Relaxed surfaces of Y2Mn2O7 (Fd-3m)

Miller indices refer to the conventional cell with roughly a = 9.9 Å. A slab's termination, or an adsorbate's site, needn't be the most stable one. Unless it was free, the lattice is the bulk crystal's, which may come from another functional.

A (110) slab with H added as an adsorbate (1 H, 12 Mn, 42 O and 12 Y atoms, net moment 35 μB), relaxed in r2SCAN with the first 46 atoms held:
67
Lattice="6.9993 0 0 0 9.8984 0 0 0 25.7989" pbc="T T F"
Y 1.75 3.017 6.469
O 0.338 6.143 6.69
O 3.161 6.143 6.69
O 3.721 3.658 6.79
O 6.778 3.658 6.79
Mn 1.75 6.906 7.08
O 1.75 1.319 7.834
O 5.249 8.71 8.035
Mn 3.583 4.829 8.099
Mn 6.916 4.829 8.099
O 1.75 8.346 8.078
O 5.249 5.544 8.234
O 5.249 1.558 8.265
O 1.75 4.231 8.25
Y 3.587 0.087 8.398
Y 6.912 0.087 8.398
O 0.354 6.237 9.539
O 3.145 6.237 9.539
O 3.833 3.684 9.572
O 6.665 3.684 9.572
Y 5.249 7.309 9.688
Y 1.75 2.519 9.865
Mn 5.249 2.463 9.884
Mn 1.75 7.433 9.96
O 0.333 8.683 10.234
O 3.166 8.683 10.234
O 3.772 1.282 10.281
O 6.727 1.282 10.281
Mn 3.501 0.006 11.649
Mn 6.998 0.006 11.649
O 1.75 0.744 11.649
O 5.249 3.292 11.649
O 1.75 3.712 11.649
Y 3.537 4.96 11.649
Y 6.962 4.96 11.649
O 5.249 6.269 11.649
O 1.75 6.663 11.649
O 5.249 9.22 11.649
O 3.772 1.282 13.018
O 6.727 1.282 13.018
O 0.333 8.683 13.065
O 3.166 8.683 13.065
Mn 1.75 7.433 13.339
Y 1.75 2.519 13.433
Mn 5.249 2.463 13.415
Y 5.249 7.309 13.611
O 3.827 3.69 13.725
O 6.673 3.683 13.732
O 0.332 6.203 13.708
O 3.185 6.195 13.708
Y 3.569 0.075 14.911
Y 6.916 0.08 14.912
O 5.24 1.571 15.055
O 1.766 4.233 15.066
Mn 3.552 4.96 15.122
O 5.248 5.582 15.063
Mn 6.942 4.901 15.179
O 1.747 8.373 15.198
O 5.244 8.722 15.249
O 1.742 1.368 15.496
Mn 1.741 7.024 16.311
O 3.828 3.658 16.539
O 6.724 3.673 16.51
O 3.155 6.172 16.534
H 4.793 3.48 16.577
O 0.338 6.177 16.558
Y 1.693 3.07 16.816

A (110) slab (12 Mn, 42 O and 12 Y atoms, net moment 36 μB), relaxed in r2SCAN with the first 46 atoms held:
66
Lattice="6.9993 0 0 0 9.8984 0 0 0 25.7989" pbc="T T F"
Y 1.75 3.017 6.469
O 0.338 6.143 6.69
O 3.161 6.143 6.69
O 3.721 3.658 6.79
O 6.778 3.658 6.79
Mn 1.75 6.906 7.08
O 1.75 1.319 7.834
O 5.249 8.71 8.035
Mn 3.583 4.829 8.099
Mn 6.916 4.829 8.099
O 1.75 8.346 8.078
O 5.249 5.544 8.234
O 5.249 1.558 8.265
O 1.75 4.231 8.25
Y 3.587 0.087 8.398
Y 6.912 0.087 8.398
O 0.354 6.237 9.539
O 3.145 6.237 9.539
O 3.833 3.684 9.572
O 6.665 3.684 9.572
Y 5.249 7.309 9.688
Y 1.75 2.519 9.865
Mn 5.249 2.463 9.884
Mn 1.75 7.433 9.96
O 0.333 8.683 10.234
O 3.166 8.683 10.234
O 3.772 1.282 10.281
O 6.727 1.282 10.281
Mn 3.501 0.006 11.649
Mn 6.998 0.006 11.649
O 1.75 0.744 11.649
O 5.249 3.292 11.649
O 1.75 3.712 11.649
Y 3.537 4.96 11.649
Y 6.962 4.96 11.649
O 5.249 6.269 11.649
O 1.75 6.663 11.649
O 5.249 9.22 11.649
O 3.772 1.282 13.018
O 6.727 1.282 13.018
O 0.333 8.683 13.065
O 3.166 8.683 13.065
Mn 1.75 7.433 13.339
Y 1.75 2.519 13.433
Mn 5.249 2.463 13.415
Y 5.249 7.309 13.611
O 3.834 3.685 13.726
O 6.666 3.684 13.726
O 0.355 6.237 13.76
O 3.145 6.238 13.76
Y 3.587 0.087 14.901
Y 6.912 0.087 14.901
O 5.249 1.559 15.034
O 1.75 4.23 15.05
O 5.25 5.542 15.065
Mn 3.583 4.828 15.2
Mn 6.916 4.827 15.2
O 1.75 8.345 15.224
O 5.25 8.71 15.264
O 1.75 1.319 15.463
Mn 1.748 6.904 16.221
O 3.722 3.657 16.507
O 6.779 3.655 16.507
O 0.338 6.14 16.61
O 3.159 6.14 16.61
Y 1.751 3.016 16.829

A (110) slab (12 Mn, 42 O and 12 Y atoms, net moment 36 μB), relaxed in HSE06+D4 with the first 46 atoms held:
66
Lattice="6.9993 0 0 0 9.8984 0 0 0 25.7989" pbc="T T F"
Y 1.75 3.017 6.469
O 0.338 6.143 6.69
O 3.161 6.143 6.69
O 3.721 3.658 6.79
O 6.778 3.658 6.79
Mn 1.75 6.906 7.08
O 1.75 1.319 7.834
O 5.249 8.71 8.035
Mn 3.583 4.829 8.099
Mn 6.916 4.829 8.099
O 1.75 8.346 8.078
O 5.249 5.544 8.234
O 5.249 1.558 8.265
O 1.75 4.231 8.25
Y 3.587 0.087 8.398
Y 6.912 0.087 8.398
O 0.354 6.237 9.539
O 3.145 6.237 9.539
O 3.833 3.684 9.572
O 6.665 3.684 9.572
Y 5.249 7.309 9.688
Y 1.75 2.519 9.865
Mn 5.249 2.463 9.884
Mn 1.75 7.433 9.96
O 0.333 8.683 10.234
O 3.166 8.683 10.234
O 3.772 1.282 10.281
O 6.727 1.282 10.281
Mn 3.501 0.006 11.649
Mn 6.998 0.006 11.649
O 1.75 0.744 11.649
O 5.249 3.292 11.649
O 1.75 3.712 11.649
Y 3.537 4.96 11.649
Y 6.962 4.96 11.649
O 5.249 6.269 11.649
O 1.75 6.663 11.649
O 5.249 9.22 11.649
O 3.772 1.282 13.018
O 6.727 1.282 13.018
O 0.333 8.683 13.065
O 3.166 8.683 13.065
Mn 1.75 7.433 13.339
Y 1.75 2.519 13.433
Mn 5.249 2.463 13.415
Y 5.249 7.309 13.611
O 3.834 3.677 13.716
O 6.665 3.677 13.716
O 0.361 6.243 13.748
O 3.139 6.243 13.748
Y 3.591 0.086 14.876
Y 6.908 0.086 14.876
O 5.249 1.55 15.012
O 1.75 4.233 15.02
O 5.249 5.528 15.029
Mn 3.584 4.822 15.169
Mn 6.914 4.822 15.169
O 1.75 8.335 15.197
O 5.249 8.721 15.236
O 1.75 1.311 15.439
Mn 1.75 6.888 16.18
O 3.706 3.66 16.47
O 6.793 3.66 16.47
O 0.341 6.145 16.572
O 3.159 6.145 16.572
Y 1.75 3.016 16.786

A (110) slab with H added as an adsorbate (1 H, 12 Mn, 42 O and 12 Y atoms, net moment 35 μB), relaxed in HSE06+D4 with the first 46 atoms held:
67
Lattice="6.9993 0 0 0 9.8984 0 0 0 25.7989" pbc="T T F"
Y 1.75 3.017 6.469
O 0.338 6.143 6.69
O 3.161 6.143 6.69
O 3.721 3.658 6.79
O 6.778 3.658 6.79
Mn 1.75 6.906 7.08
O 1.75 1.319 7.834
O 5.249 8.71 8.035
Mn 3.583 4.829 8.099
Mn 6.916 4.829 8.099
O 1.75 8.346 8.078
O 5.249 5.544 8.234
O 5.249 1.558 8.265
O 1.75 4.231 8.25
Y 3.587 0.087 8.398
Y 6.912 0.087 8.398
O 0.354 6.237 9.539
O 3.145 6.237 9.539
O 3.833 3.684 9.572
O 6.665 3.684 9.572
Y 5.249 7.309 9.688
Y 1.75 2.519 9.865
Mn 5.249 2.463 9.884
Mn 1.75 7.433 9.96
O 0.333 8.683 10.234
O 3.166 8.683 10.234
O 3.772 1.282 10.281
O 6.727 1.282 10.281
Mn 3.501 0.006 11.649
Mn 6.998 0.006 11.649
O 1.75 0.744 11.649
O 5.249 3.292 11.649
O 1.75 3.712 11.649
Y 3.537 4.96 11.649
Y 6.962 4.96 11.649
O 5.249 6.269 11.649
O 1.75 6.663 11.649
O 5.249 9.22 11.649
O 3.772 1.282 13.018
O 6.727 1.282 13.018
O 0.333 8.683 13.065
O 3.166 8.683 13.065
Mn 1.75 7.433 13.339
Y 1.75 2.519 13.433
Mn 5.249 2.463 13.415
Y 5.249 7.309 13.611
O 3.827 3.685 13.708
O 6.673 3.677 13.715
O 0.342 6.21 13.694
O 3.176 6.198 13.697
Y 3.571 0.072 14.885
Y 6.916 0.078 14.886
O 5.239 1.562 15.031
O 1.767 4.232 15.035
O 5.247 5.564 15.014
Mn 3.554 4.953 15.093
Mn 6.942 4.895 15.152
O 1.747 8.345 15.155
O 5.245 8.733 15.222
O 1.742 1.358 15.473
Mn 1.736 7.003 16.295
H 4.781 3.462 16.53
O 3.822 3.65 16.489
O 6.731 3.662 16.462
O 0.33 6.148 16.515
O 3.157 6.143 16.485
Y 1.691 3.071 16.774
